Relaxed surfaces of Nb3Ag (C2/m)

Miller indices refer to the conventional cell with roughly a = 4.7 Å, b = 3.3 Å, c = 37.2 Å, beta = 91.8°. A slab's termination, or an adsorbate's site, needn't be the most stable one. Unless it was free, the lattice is the bulk crystal's, which may come from another functional.

A (001) slab (4 Ag and 12 Nb atoms), relaxed in RPBE:
16
Lattice="2.87 0 0 -0.9159 2.7199 0 0 0 50.315" pbc="T T F"
Ag -0.539 2.449 7.407
Ag 1.082 1.284 9.771
Nb -0.838 2.664 12.183
Nb 1.051 1.307 14.518
Nb -0.837 2.664 16.881
Nb 1.05 1.307 19.244
Nb -0.841 2.666 21.606
Nb 1.05 1.308 23.976
Nb -0.844 2.668 26.339
Nb 1.047 1.31 28.709
Nb -0.844 2.669 31.071
Nb 1.043 1.312 33.434
Nb -0.845 2.669 35.797
Nb 1.044 1.312 38.132
Ag -0.876 2.691 40.544
Ag 0.745 1.527 42.908

A (001) slab with O added as an adsorbate (16 Ag, 48 Nb and 1 O atoms), relaxed in RPBE with the first 56 atoms held:
65
Lattice="5.7399 0 0 -1.8317 5.4398 0 0 0 50.315" pbc="T T F"
Ag -0.539 2.449 6.157
Ag 2.331 2.449 6.157
Ag -1.455 5.169 6.157
Ag 1.415 5.169 6.157
Ag 1.082 1.284 8.521
Ag 3.952 1.284 8.521
Ag 0.166 4.004 8.521
Ag 3.036 4.004 8.521
Nb -0.838 2.664 10.933
Nb 2.032 2.664 10.933
Nb -1.754 5.384 10.933
Nb 1.116 5.384 10.933
Nb 1.051 1.307 13.268
Nb 3.921 1.307 13.268
Nb 0.136 4.026 13.268
Nb 3.005 4.026 13.268
Nb -0.837 2.664 15.631
Nb 2.033 2.664 15.631
Nb -1.753 5.383 15.631
Nb 1.117 5.383 15.631
Nb 1.05 1.307 17.994
Nb 3.92 1.307 17.994
Nb 0.135 4.027 17.994
Nb 3.004 4.027 17.994
Nb -0.841 2.666 20.356
Nb 2.029 2.666 20.356
Nb -1.757 5.386 20.356
Nb 1.113 5.386 20.356
Nb 1.05 1.308 22.726
Nb 3.92 1.308 22.726
Nb 0.134 4.027 22.726
Nb 3.004 4.027 22.726
Nb -0.844 2.668 25.089
Nb 2.026 2.668 25.089
Nb -1.76 5.388 25.089
Nb 1.11 5.388 25.089
Nb 1.047 1.31 27.459
Nb 3.917 1.31 27.459
Nb 0.131 4.029 27.459
Nb 3.001 4.029 27.459
Nb -0.844 2.669 29.821
Nb 2.025 2.669 29.821
Nb -1.76 5.388 29.821
Nb 1.11 5.388 29.821
Nb 1.043 1.312 32.184
Nb 3.913 1.312 32.184
Nb 0.128 4.032 32.184
Nb 2.997 4.032 32.184
Nb -0.845 2.669 34.547
Nb 2.024 2.669 34.547
Nb -1.761 5.389 34.547
Nb 1.109 5.389 34.547
Nb 1.044 1.312 36.882
Nb 3.914 1.312 36.882
Nb 0.128 4.032 36.882
Nb 2.998 4.032 36.882
Ag 2.835 0.025 39.289
Ag -0.836 2.663 39.285
Ag 2.015 2.772 39.315
Ag 3.878 5.366 39.315
Ag 0.794 1.491 41.69
Ag 3.699 1.852 41.717
Ag -0.452 4.063 41.717
Ag 2.444 4.43 41.767
O 2.514 0.256 42.59
